Relaxed crystal structures

LaCrO4 (I41/amd), relaxed in r2SCAN+U:
{"group": "I4_1/amd", "origin": 2, "cell": {"a": 7.438, "c": 6.503}, "sites": [["La", "4a", 0, 0.75, 0.125], ["Cr", "4b", 0, 0.25, 0.375], ["O", "16h", 0, 0.0756, 0.2066]]}

GaCrV2O6 (R3), relaxed in r2SCAN+U:
{"group": "R3", "cell": {"a": 5.018, "c": 13.711}, "sites": [["V", "3a", 0, 0, 0.1005], ["V", "3a", 0, 0, 0.896], ["Cr", "3a", 0, 0, 0.4021], ["Ga", "3a", 0, 0, 0.6055], ["O", "9b", 0.3073, 0.0008, -0.0021], ["O", "9b", 0.6977, -0.0015, 0.4981]]}
